Relaxed structures from a DFT study of a Si dangling bond (backed by two Si and one O) near the interface of La-doped HfO2/SiO2 on Si(001)

They can include metastable forms and reference structures, such as a clean host or a free molecule. Learned potentials proposed many of the starting structures, and made any amorphous part.

A reaction's end (H5Hf29La4O128Si122, net moment 1 μB), relaxed in r2SCAN:
288
Lattice="10.8885 0 0 0 10.8885 0 -0.2157 0.2866 38.3443" pbc="T T T"
Si 7.343 1.499 0.142
Si 3.544 9.49 0.294
Si 6.426 6.608 0.365
Si 9.25 3.969 0.46
Si 4.288 4.342 0.521
Si 1.627 7.017 0.463
Si 9.941 10.038 0.493
Si 0.682 0.961 0.606
Si 5.523 2.62 1.498
Si 5.305 8.338 1.524
Si 8.019 5.505 1.711
Si 10.863 8.21 1.657
Si 2.494 0.046 1.78
Si 8.245 0.092 1.792
Si 10.751 2.78 1.819
Si 2.768 5.528 1.855
Si 4.03 1.419 2.944
Si 6.721 4.051 3.038
Si 9.436 6.881 2.997
Si 6.725 9.601 2.958
Si 1.309 4.146 3.08
Si 4.077 6.984 3.107
Si 9.436 1.483 3.246
Si 1.249 9.534 3.167
Si 5.358 0.059 4.351
Si 2.692 2.771 4.387
Si 5.398 5.503 4.385
Si 10.8 5.522 4.39
Si 8.075 8.236 4.362
Si 10.809 0.055 4.499
Si 8.044 2.812 4.527
Si 2.656 8.231 4.497
Si 1.331 1.42 5.796
Si 6.678 1.404 5.799
Si 4.011 4.162 5.754
Si 9.459 4.181 5.801
Si 1.27 6.852 5.796
Si 6.763 6.852 5.762
Si 4.031 9.613 5.789
Si 9.417 9.575 5.784
Si 5.341 2.797 7.143
Si 10.824 2.795 7.128
Si 2.641 5.49 7.134
Si 5.386 8.22 7.119
Si 10.801 8.234 7.141
Si 8.07 10.935 7.136
Si 2.677 0.065 7.169
Si 8.112 5.528 7.169
Si 4.002 1.444 8.53
Si 9.443 1.42 8.477
Si 1.288 4.142 8.503
Si 6.729 4.145 8.5
Si 4.013 6.86 8.482
Si 9.465 6.89 8.526
Si 1.292 9.584 8.51
Si 6.729 9.582 8.503
Si 10.83 0.094 9.848
Si 5.393 0.083 9.855
Si 2.618 2.78 9.878
Si 8.063 2.751 9.858
Si -0.053 5.52 9.857
Si 5.368 5.509 9.86
Si 2.656 8.202 9.866
Si 8.091 8.241 9.869
Si 9.462 4.122 11.146
Si 3.998 4.129 11.207
Si 6.738 6.869 11.224
Si 4.033 9.604 11.176
Si 9.451 9.639 11.185
Si 1.272 1.441 11.274
Si 6.699 1.425 11.296
Si 1.315 6.834 11.264
Si 8.098 5.425 12.503
Si 10.814 8.278 12.508
Si 10.767 2.838 12.606
Si 2.671 5.416 12.636
Si 5.39 8.277 12.555
Si 2.703 10.95 12.559
Si 8.131 10.971 12.616
Si 5.26 2.778 12.651
Si 9.482 6.821 13.766
Si 6.696 4.145 13.919
Si 4.052 6.873 13.874
Si 1.299 9.632 13.871
Si 9.425 1.501 14.013
Si 6.768 9.607 13.966
Si 3.901 1.411 14.109
Si 1.292 4.053 14.077
Si 0.31 0.458 15.112
Si 0.226 5.844 15.145
Si 7.939 7.909 15.112
Si 2.482 8.046 15.13
Si 5.633 5.784 15.217
Si 5.617 0.294 15.3
Si 7.77 2.614 15.338
Si 1.98 2.166 15.437
O 1.349 6.955 15.58
O 6.797 6.872 15.677
O 6.695 1.443 15.776
H 5.027 5.216 16.449
O 8.882 8.37 16.372
H 10.794 10.846 16.444
O 3.182 8.573 16.509
O 10.467 5.434 16.579
O 8.221 3.409 16.697
O 5.048 10.471 16.659
O 2.026 2.35 17.106
Si 3.794 9.772 17.391
O 2.637 10.825 17.701
Si 8.907 8.314 17.974
Si 8.142 3.959 18.215
Si 10.519 5.628 18.163
Si 1.912 1.245 18.328
O 7.24 5.301 18.366
O 7.425 7.971 18.509
O 9.428 9.742 18.469
O 0.364 0.821 18.636
O 9.883 7.105 18.576
O 9.624 4.404 18.723
O 1.113 5.595 18.801
O 4.32 9.159 18.797
O 7.518 2.793 19.119
O 5.19 6.693 19.096
Si 6.812 6.624 19.204
Si 10.308 10.679 19.463
O 2.589 1.677 19.727
Si 4.277 7.845 19.768
O 5.735 0.965 19.901
O 2.804 7.215 20.041
Si 2.054 5.771 20.108
O 3.216 4.652 20.154
Si 6.568 2.27 20.311
O 0.335 9.567 20.259
O 9.375 0.577 20.485
O 5.59 3.549 20.7
O 7.29 6.669 20.745
O 2.885 9.875 20.89
O 5.113 8.457 21.038
Hf 4.761 10.59 21.084
O 0.586 3.095 21.247
Si 4.272 4.283 21.329
O 1.06 5.659 21.412
La 9.935 7.405 21.483
Si 1.418 9.774 21.496
O 9.487 4.996 21.571
O 8.47 9.179 21.648
Hf 2.12 1.948 21.67
O 7.457 2.086 21.66
Si 0.041 4.407 21.971
O 4.928 5.555 22.084
O 1.083 0.298 22.244
Hf 8.367 0.272 22.16
O 3.936 0.943 22.336
Hf 6.791 8.287 22.327
O 3.451 3.413 22.409
O 1.087 8.536 22.432
O 6.315 10.397 22.393
La 7.337 4.583 22.509
O 7.836 6.799 23.15
O 9.637 0.546 23.59
O -0.002 4.142 23.555
O 2.65 6.804 23.687
O 10.223 7.41 23.76
O 5.298 8.125 23.833
O 1.96 1.986 23.933
Hf 4.494 6.362 23.922
O 5.793 2.587 24.073
Hf 4.003 1.778 24.209
O 7.579 9.114 24.338
Hf 1.159 7.858 24.442
O 6.214 5.171 24.475
Hf 0.489 0.8 24.565
O 1.364 9.902 24.945
Hf 8.649 7.473 24.973
O 4.173 10.821 25.006
Hf 5.873 9.734 25.248
O 0.804 6.028 25.446
Hf 10.719 4.289 25.521
O 9.002 5.478 25.573
O 10.386 2.161 25.741
Hf 5.992 3.684 25.788
O 4.185 5.845 25.858
O 4.208 2.689 26.174
O 9.86 8.463 26.244
O 2.257 7.924 26.299
O 7.704 2.985 26.409
O 4.816 8.676 26.562
Hf 2.782 9.87 26.557
O 6.67 10.907 26.634
O 1.89 0.874 26.7
O 1.535 3.985 26.804
Hf 2.325 5.927 26.784
O 7.434 7.397 26.817
Hf 5.399 6.865 27.347
Hf 9.164 1.984 27.436
O 6.32 5.044 27.363
O 9.884 4.096 27.532
Hf 8.307 5.455 27.539
O 9.686 10.911 27.727
Hf 3.18 1.988 27.81
O 4.066 10.898 27.939
Hf 9.012 8.793 27.993
O 3.799 5.96 28.29
O 1.083 6.133 28.402
O 1.726 9.564 28.407
Hf 6.148 0.353 28.518
O 9.242 6.813 28.689
O -0.144 2.141 28.804
Hf 0.674 4.058 28.805
O 7.614 1.783 28.938
O 5.039 2.134 29.039
O 7.414 9.612 29.015
O 2.517 3.391 29.15
Hf 0.353 11.059 29.148
O 5.78 7.238 29.286
O 8.041 4.647 29.427
O 10.351 9.164 29.483
O 2.268 0.926 29.568
Hf 1.15 7.736 29.694
O 3.212 8.021 29.811
Hf 3.25 10.041 29.962
Hf 6.703 3.298 30.124
O 5.256 10.226 30.139
Hf 4.133 6.178 30.237
O 5.107 4.438 30.519
Hf 6.469 8.639 30.621
O -0.052 4.647 30.652
O 2.177 5.798 30.837
Hf 9.086 5.9 30.809
O 8.105 7.624 30.893
O -0.167 7.153 31.022
La 3.589 2.354 31.138
O -0.087 0.532 31.157
O 1.498 9.258 31.183
O 6.115 2.011 31.64
O 1.185 2.909 31.734
O 5.117 7.445 31.734
O 7.859 4.279 31.839
Si 1.343 4.689 31.797
O 3.355 10.897 31.857
La 9.77 8.976 31.984
Si 0.057 1.794 32.168
O 9.447 2.347 32.285
O 7.256 9.609 32.445
O 2.946 4.309 32.537
O 9.261 6.549 32.929
Si 8.488 3.395 33.052
Hf 2.292 9.703 33.051
O 0.667 5.241 33.15
Si 6.036 1.972 33.264
Si 4.634 7.444 33.3
O 3.101 7.936 33.332
O 4.828 3.042 33.603
O 0.535 1.334 33.674
O 4.804 5.869 33.725
O 5.77 0.468 33.798
Si 3.985 4.457 33.768
O 7.389 2.56 33.897
Si 10.149 5.613 33.869
O 0.304 9.731 33.867
Si 6.483 9.872 33.856
O 9.332 4.229 34.127
O 5.507 8.577 34.076
O 3.067 10.652 34.622
Si 0.051 11.092 34.763
O 9.429 0.545 35.246
O 3.273 4.453 35.191
O 7.404 9.894 35.204
O 10.509 6.194 35.328
Si 2.623 0.407 36.007
O 2.762 2.024 36.017
H 3.692 7.638 36.074
O 1.001 11.014 36.072
H 4.048 7 36.206
Si 8.252 10.825 36.224
Si 2.51 3.585 36.305
O 0.962 4.072 36.315
Si 0.1 5.413 36.656
O 7.259 0.983 37.018
O 3.466 10.642 37.244
O 9.054 9.969 37.353
O 9.7 4.978 37.513
O 0.963 6.483 37.484
H 0.832 1.809 37.641
O 3.162 3.944 37.719
O 8.018 3.121 38.205
O 5.106 5.749 38.229
O 2.381 8.499 38.254

A reaction's end (H5Hf29La4O128Si122, net moment 1 μB), relaxed in r2SCAN:
288
Lattice="10.8885 0 0 0 10.8885 0 -0.2157 0.2866 38.3443" pbc="T T T"
Si 3.491 9.526 0.332
Si 9.111 3.984 0.388
Si 6.321 6.669 0.354
Si 1.508 7.115 0.474
Si 9.863 10.099 0.472
Si 0.599 1.016 0.581
Si 4.192 4.429 0.576
Si 8.032 0.216 1.611
Si 5.205 8.368 1.567
Si 7.933 5.567 1.683
Si 10.764 8.31 1.703
Si 2.413 0.125 1.775
Si 10.616 2.827 1.772
Si 5.289 2.911 1.924
Si 2.625 5.611 1.86
Si 6.612 9.711 2.922
Si 9.324 6.955 2.998
Si 3.84 1.499 3.078
Si 1.16 4.21 3.063
Si 3.954 7.044 3.133
Si 9.262 1.532 3.156
Si 6.666 4.263 3.195
Si 1.16 9.636 3.187
Si 7.959 8.339 4.346
Si 5.253 0.132 4.378
Si 10.684 5.598 4.396
Si 10.662 0.15 4.469
Si 2.503 2.865 4.456
Si 7.97 2.883 4.546
Si 5.283 5.652 4.488
Si 2.554 8.317 4.517
Si 1.155 1.503 5.83
Si 6.576 1.488 5.809
Si 3.89 4.244 5.781
Si 9.367 4.255 5.826
Si 1.164 6.929 5.801
Si 6.656 7 5.814
Si 3.929 9.691 5.817
Si 9.309 9.657 5.778
Si 7.966 0.128 7.145
Si 10.694 8.314 7.14
Si 2.552 0.149 7.169
Si 5.232 2.875 7.154
Si 10.702 2.883 7.184
Si 2.532 5.577 7.158
Si 8.004 5.615 7.172
Si 5.278 8.332 7.178
Si 3.891 1.519 8.534
Si 9.326 1.495 8.506
Si 1.19 4.225 8.534
Si 6.624 4.227 8.506
Si 3.908 6.941 8.507
Si 9.365 6.967 8.531
Si 1.188 9.658 8.516
Si 6.633 9.683 8.539
Si 5.285 0.175 9.878
Si 10.731 0.169 9.858
Si 7.95 2.831 9.875
Si 2.524 2.857 9.894
Si 5.268 5.585 9.874
Si 10.734 5.605 9.874
Si 2.551 8.283 9.883
Si 7.996 8.317 9.88
Si 3.908 4.199 11.221
Si 9.364 4.196 11.154
Si 6.644 6.942 11.232
Si 3.936 9.68 11.191
Si 9.363 9.707 11.195
Si 1.18 1.51 11.283
Si 6.595 1.509 11.318
Si 1.217 6.912 11.282
Si 8.001 5.495 12.511
Si 10.723 8.354 12.531
Si 2.608 0.133 12.577
Si 8.039 0.153 12.613
Si 10.678 2.911 12.607
Si 2.581 5.488 12.64
Si 5.298 8.35 12.564
Si 5.165 2.856 12.677
Si 9.393 6.883 13.771
Si 6.609 4.218 13.939
Si 3.965 6.939 13.879
Si 1.212 9.702 13.899
Si 9.342 1.564 14.003
Si 6.69 9.674 13.968
Si 3.815 1.475 14.126
Si 1.212 4.116 14.078
Si 0.221 0.535 15.128
Si 0.145 5.903 15.14
Si 7.858 7.973 15.119
Si 2.4 8.105 15.144
Si 5.545 5.858 15.233
Si 5.542 0.355 15.302
Si 7.697 2.67 15.327
Si 1.902 2.233 15.45
O 1.26 7.019 15.589
O 6.704 6.952 15.692
O 6.615 1.508 15.778
O 8.82 8.418 16.371
H 4.933 5.296 16.463
O 3.119 8.61 16.525
H 10.689 10.938 16.459
O 10.393 5.469 16.57
O 8.191 3.444 16.68
O 4.992 10.51 16.659
O 1.972 2.409 17.121
Si 3.739 9.815 17.391
O 2.583 10.873 17.686
Si 8.872 8.351 17.97
Si 8.1 3.991 18.197
Si 10.47 5.659 18.153
Si 1.876 1.292 18.331
O 7.197 5.335 18.328
O 7.393 8.011 18.516
O 9.417 9.772 18.457
O 9.846 7.138 18.568
O 0.333 0.867 18.653
O 9.576 4.438 18.724
O 1.072 5.619 18.774
O 4.264 9.212 18.805
O 7.471 2.82 19.091
O 5.152 6.732 19.051
Si 6.774 6.65 19.177
Si 10.28 10.71 19.461
O 2.582 1.697 19.726
Si 4.241 7.87 19.743
O 5.702 0.967 19.874
O 2.766 7.246 20.007
O 3.191 4.682 20.11
Si 2.025 5.796 20.071
Si 6.522 2.282 20.276
O 0.306 9.605 20.27
O 9.328 0.602 20.466
O 5.547 3.564 20.664
O 7.247 6.661 20.719
O 2.844 9.899 20.931
O 5.079 8.464 21.018
Hf 4.731 10.594 21.066
O 0.596 3.122 21.219
Si 4.242 4.319 21.293
O 1.051 5.69 21.387
La 9.92 7.409 21.473
Si 1.371 9.814 21.518
O 7.408 2.093 21.624
O 9.487 4.992 21.587
O 8.428 9.178 21.598
Hf 2.131 1.986 21.668
Si 0.055 4.427 21.963
O 4.895 5.593 22.044
Hf 8.299 0.27 22.119
O 1.039 0.356 22.249
O 3.94 0.972 22.319
Hf 6.769 8.268 22.299
O 3.43 3.459 22.387
O 6.276 10.386 22.386
La 7.312 4.577 22.465
O 1.011 8.616 22.491
O 7.832 6.785 23.109
O 9.567 0.533 23.547
O 0.083 4.151 23.541
O 2.625 6.882 23.728
O 10.236 7.3 23.719
O 5.305 8.107 23.816
Hf 4.459 6.365 23.901
O 1.994 1.968 23.954
O 5.822 2.544 24.041
Hf 4.029 1.756 24.211
O 7.6 9.078 24.297
Hf 0.445 0.782 24.441
O 6.199 5.133 24.428
Hf 1.098 7.901 24.501
Hf 8.658 7.413 24.93
O 1.376 9.974 24.998
O 4.2 10.812 25.025
Hf 5.923 9.716 25.229
Hf -0.11 4.287 25.505
O 9.024 5.422 25.541
O 0.812 6.054 25.485
O 10.471 2.144 25.688
Hf 6.069 3.631 25.756
O 4.215 5.859 25.839
O 9.967 8.411 26.122
O 4.28 2.643 26.181
O 2.28 7.945 26.305
O 7.768 2.896 26.371
O 4.88 8.643 26.54
Hf 2.872 9.852 26.578
O 6.77 10.853 26.604
O 1.594 4.008 26.775
Hf 2.375 5.939 26.773
O 7.514 7.369 26.773
O 1.907 0.777 27.037
O 6.397 5.01 27.296
Hf 5.48 6.828 27.31
Hf 9.265 1.956 27.406
O 9.952 4.07 27.518
Hf 8.385 5.436 27.535
O 9.826 10.883 27.63
Hf 3.367 1.928 27.892
Hf 9.184 8.758 27.931
O 4.234 10.842 27.941
O 3.884 5.953 28.276
O 1.197 6.11 28.428
Hf 6.307 0.286 28.507
O 1.969 9.462 28.46
O 9.363 6.797 28.616
O -0.021 2.123 28.752
Hf 0.797 4.015 28.773
O 7.762 1.736 28.931
O 7.589 9.545 28.968
Hf 0.586 11.046 28.95
O 5.192 2.062 29.067
O 2.644 3.354 29.137
O 5.93 7.153 29.246
O 8.106 4.652 29.425
O 10.572 9.133 29.369
O 2.473 0.883 29.65
Hf 1.349 7.693 29.727
O 3.412 7.962 29.922
Hf 3.44 9.988 29.997
O 5.449 10.15 30.12
Hf 6.859 3.228 30.156
Hf 4.292 6.095 30.221
O 5.248 4.349 30.528
O 0.083 4.608 30.638
Hf 6.634 8.545 30.584
O 2.344 5.712 30.847
Hf 9.237 5.85 30.811
O 8.306 7.604 30.845
O 0.074 0.477 30.991
O -0.024 7.131 31.005
La 3.742 2.286 31.194
O 1.664 9.197 31.23
O 6.235 1.939 31.674
O 1.32 2.856 31.694
O 5.349 7.291 31.73
O 8.055 4.118 31.807
Si 1.488 4.62 31.794
La 9.97 9.017 31.87
O 3.592 10.793 31.89
Si 0.238 1.675 32.069
O 9.62 2.165 32.317
O 7.392 9.532 32.388
O 3.083 4.217 32.583
O 9.356 6.393 32.867
Si 8.668 3.249 33.042
O 0.814 5.192 33.142
Hf 2.525 9.582 33.069
Si 6.178 1.878 33.3
Si 4.837 7.309 33.285
O 3.304 7.797 33.318
O 0.81 1.122 33.515
O 4.958 2.935 33.674
O 5.949 0.363 33.826
Si 4.118 4.362 33.82
Si 10.271 5.515 33.835
O 4.984 5.746 33.759
O 0.547 9.531 33.831
Si 6.651 9.759 33.816
O 7.543 2.471 33.901
O 9.522 4.094 34.101
O 5.678 8.466 34.058
Si 0.289 10.929 34.64
O 3.223 10.604 34.653
O 9.637 0.341 34.98
O 7.61 9.714 35.133
O 3.379 4.409 35.234
O 10.556 6.144 35.289
Si 2.726 0.386 36.01
O 2.786 2.009 36.022
Si 8.52 10.694 36.035
O 1.114 10.947 36.028
Si 2.57 3.571 36.342
O 1.039 4.117 36.372
O 7.684 1.026 36.674
Si 0.087 5.41 36.663
O 9.23 9.914 37.271
O 3.526 10.66 37.291
O 9.653 4.931 37.452
O 0.829 6.548 37.522
H 6.718 7.492 37.456
H 0.725 1.802 37.581
H 5.654 1.887 37.78
O 3.213 3.865 37.78
Si 7.103 1.749 38.029
O 7.787 3.227 38.127
O 4.996 5.81 38.243
O 2.291 8.569 38.252

A reaction's end (H5Hf29La4O128Si122, net moment 1 μB), relaxed in r2SCAN:
288
Lattice="10.8885 0 0 0 10.8885 0 -0.2157 0.2866 38.3443" pbc="T T T"
Si 7.345 1.5 0.141
Si 3.551 9.487 0.284
Si 6.42 6.618 0.36
Si 9.253 3.971 0.461
Si 4.284 4.354 0.517
Si 1.64 7.018 0.451
Si 9.943 10.043 0.492
Si 0.682 0.967 0.602
Si 5.526 2.631 1.489
Si 5.31 8.348 1.526
Si 10.874 8.215 1.646
Si 8.015 5.508 1.703
Si 2.495 0.044 1.769
Si 8.246 0.094 1.791
Si 10.754 2.785 1.82
Si 2.766 5.532 1.856
Si 4.033 1.422 2.932
Si 6.722 4.056 3.035
Si 9.441 6.884 2.984
Si 6.729 9.605 2.96
Si 1.311 4.15 3.081
Si 4.078 6.989 3.104
Si 9.438 1.487 3.244
Si 1.252 9.538 3.163
Si 5.36 0.065 4.346
Si 2.696 2.772 4.382
Si 5.399 5.507 4.382
Si 10.799 5.527 4.386
Si 8.082 8.237 4.356
Si 10.811 0.058 4.495
Si 8.045 2.817 4.524
Si 2.658 8.236 4.495
Si 4.013 4.165 5.75
Si 1.333 1.423 5.792
Si 6.679 1.408 5.796
Si 9.46 4.185 5.798
Si 1.27 6.856 5.793
Si 6.767 6.856 5.757
Si 4.033 9.618 5.785
Si 9.42 9.578 5.78
Si 5.343 2.801 7.141
Si 10.826 2.798 7.124
Si 2.642 5.493 7.129
Si 5.389 8.224 7.114
Si 10.803 8.238 7.139
Si 8.071 10.938 7.132
Si 2.679 0.068 7.166
Si 8.113 5.531 7.166
Si 4.004 1.447 8.527
Si 9.444 1.423 8.473
Si 1.29 4.145 8.5
Si 6.731 4.148 8.498
Si 4.015 6.864 8.477
Si 9.467 6.893 8.523
Si 1.294 9.587 8.507
Si 6.731 9.585 8.5
Si 10.831 0.098 9.845
Si 5.394 0.086 9.852
Si 2.619 2.784 9.876
Si 8.065 2.753 9.855
Si -0.051 5.523 9.854
Si 5.369 5.512 9.857
Si 2.658 8.205 9.863
Si 8.092 8.244 9.867
Si 9.463 4.125 11.143
Si 3.999 4.133 11.204
Si 6.739 6.872 11.221
Si 4.035 9.607 11.173
Si 9.453 9.642 11.182
Si 1.273 1.444 11.271
Si 6.7 1.428 11.294
Si 1.316 6.837 11.261
Si 8.099 5.428 12.5
Si 10.815 8.281 12.505
Si 5.261 2.781 12.648
Si 10.768 2.841 12.604
Si 2.672 5.419 12.633
Si 5.391 8.28 12.553
Si 2.704 10.952 12.557
Si 8.132 10.974 12.614
Si 9.484 6.824 13.763
Si 6.697 4.148 13.916
Si 4.053 6.875 13.872
Si 1.3 9.635 13.868
Si 9.426 1.504 14.011
Si 6.769 9.61 13.964
Si 3.902 1.413 14.107
Si 1.293 4.055 14.075
Si 0.311 0.46 15.11
Si 0.227 5.846 15.143
Si 7.94 7.912 15.11
Si 2.483 8.048 15.128
Si 5.634 5.786 15.215
Si 5.617 0.296 15.299
Si 7.771 2.617 15.336
Si 1.98 2.168 15.436
O 1.35 6.958 15.578
O 6.798 6.874 15.674
O 6.696 1.445 15.774
H 5.028 5.218 16.446
O 8.882 8.372 16.371
H 10.795 10.848 16.441
O 3.183 8.576 16.508
O 10.467 5.436 16.578
O 8.221 3.411 16.695
O 5.048 10.474 16.658
O 2.027 2.351 17.105
Si 3.795 9.773 17.39
O 2.638 10.826 17.702
Si 8.907 8.315 17.973
Si 8.141 3.961 18.214
Si 10.519 5.63 18.162
Si 1.912 1.246 18.327
O 7.24 5.303 18.365
O 7.425 7.973 18.508
O 9.429 9.743 18.468
O 0.364 0.821 18.635
O 9.883 7.106 18.575
O 9.624 4.405 18.721
O 1.113 5.596 18.8
O 4.32 9.16 18.796
O 7.517 2.794 19.118
O 5.19 6.694 19.096
Si 6.812 6.625 19.203
Si 10.308 10.68 19.462
O 2.588 1.678 19.727
Si 4.277 7.846 19.767
O 5.734 0.966 19.9
O 2.804 7.217 20.04
Si 2.053 5.772 20.107
O 3.215 4.654 20.153
Si 6.568 2.271 20.309
O 0.334 9.567 20.26
O 9.375 0.578 20.483
O 5.589 3.551 20.699
O 7.289 6.67 20.745
O 2.884 9.877 20.89
O 5.112 8.458 21.038
Hf 4.761 10.591 21.083
O 0.585 3.095 21.248
Si 4.271 4.284 21.329
O 1.059 5.659 21.412
La 9.935 7.405 21.483
Si 1.417 9.775 21.496
O 9.487 4.997 21.572
O 8.469 9.179 21.648
Hf 2.12 1.948 21.67
O 7.456 2.088 21.658
Si 0.041 4.407 21.972
O 4.926 5.556 22.085
O 1.082 0.299 22.245
Hf 8.367 0.273 22.158
O 3.936 0.943 22.337
Hf 6.791 8.287 22.327
O 3.45 3.413 22.408
O 1.087 8.537 22.433
O 6.316 10.398 22.391
La 7.336 4.584 22.508
O 7.835 6.799 23.151
O 9.636 0.547 23.589
O -0.001 4.143 23.556
O 2.649 6.803 23.689
O 10.222 7.411 23.761
O 5.297 8.125 23.833
O 1.96 1.985 23.935
Hf 4.493 6.362 23.922
O 5.792 2.586 24.073
Hf 4.003 1.777 24.21
O 7.577 9.113 24.339
Hf 1.158 7.858 24.443
O 6.212 5.17 24.475
Hf 0.487 0.8 24.564
O 1.363 9.903 24.947
Hf 8.648 7.473 24.974
O 4.172 10.82 25.008
Hf 5.872 9.733 25.251
O 0.803 6.029 25.448
Hf 10.719 4.289 25.522
O 9 5.477 25.573
O 10.386 2.16 25.741
Hf 5.992 3.683 25.788
O 4.184 5.846 25.859
O 4.208 2.687 26.175
O 9.859 8.462 26.245
O 2.256 7.924 26.3
O 7.703 2.982 26.409
O 4.816 8.674 26.564
Hf 2.781 9.87 26.559
O 6.67 10.904 26.636
O 1.888 0.873 26.706
O 1.535 3.985 26.805
Hf 2.324 5.927 26.785
O 7.433 7.397 26.819
Hf 5.399 6.863 27.349
Hf 9.164 1.984 27.437
O 6.321 5.043 27.362
O 9.883 4.095 27.533
Hf 8.307 5.454 27.541
O 9.685 10.911 27.726
Hf 3.182 1.986 27.813
O 4.067 10.896 27.939
Hf 9.012 8.793 27.994
O 3.799 5.957 28.292
O 1.084 6.131 28.404
O 1.726 9.563 28.409
Hf 6.149 0.352 28.52
O 9.242 6.813 28.69
O -0.144 2.141 28.805
Hf 0.674 4.057 28.806
O 7.614 1.782 28.939
O 5.04 2.132 29.041
O 7.415 9.611 29.019
Hf 0.354 11.058 29.145
O 2.517 3.389 29.151
O 5.78 7.235 29.289
O 8.039 4.646 29.427
O 10.352 9.164 29.484
O 2.27 0.924 29.57
Hf 1.15 7.735 29.696
O 3.213 8.019 29.809
Hf 3.25 10.039 29.965
Hf 6.702 3.296 30.126
O 5.256 10.224 30.14
Hf 4.132 6.176 30.238
O 5.108 4.437 30.52
Hf 6.468 8.637 30.624
O -0.051 4.645 30.654
O 2.178 5.797 30.841
Hf 9.086 5.898 30.81
O 8.105 7.623 30.895
O -0.168 7.152 31.024
La 3.59 2.351 31.141
O -0.081 0.527 31.157
O 1.501 9.25 31.189
O 6.112 2.008 31.642
O 1.188 2.907 31.734
O 5.11 7.45 31.738
O 7.856 4.273 31.838
Si 1.345 4.686 31.799
O 3.355 10.893 31.858
La 9.77 8.974 31.984
Si 0.06 1.791 32.166
O 9.449 2.344 32.273
O 2.95 4.306 32.541
O 7.249 9.601 32.451
O 9.258 6.539 32.926
Si 8.49 3.386 33.046
Hf 2.291 9.7 33.056
O 0.669 5.238 33.152
Si 6.036 1.967 33.267
Si 4.631 7.445 33.304
O 3.099 7.934 33.352
O 4.833 3.042 33.609
O 0.532 1.335 33.674
O 4.801 5.872 33.731
O 5.767 0.463 33.801
Si 3.987 4.457 33.773
O 7.397 2.544 33.892
Si 10.147 5.606 33.867
O 0.303 9.731 33.868
Si 6.479 9.867 33.863
O 9.335 4.218 34.123
O 5.503 8.571 34.092
O 3.067 10.664 34.616
Si 0.051 11.093 34.764
O 9.429 0.545 35.246
O 3.271 4.458 35.194
O 7.404 9.892 35.207
O 10.503 6.191 35.326
H 6.985 4.496 35.843
Si 2.625 0.411 36.005
O 2.762 2.028 36.018
H 6.433 4.981 35.958
O 1.002 11.015 36.072
Si 8.252 10.826 36.224
Si 2.508 3.588 36.306
O 0.959 4.071 36.311
Si 0.1 5.412 36.653
O 7.258 0.985 37.015
O 3.472 10.646 37.239
O 9.054 9.971 37.354
O 9.702 4.98 37.514
O 0.969 6.482 37.476
H 0.827 1.815 37.636
O 3.155 3.947 37.723
O 8.035 3.112 38.206
O 5.077 5.781 38.223
O 2.417 8.478 38.229
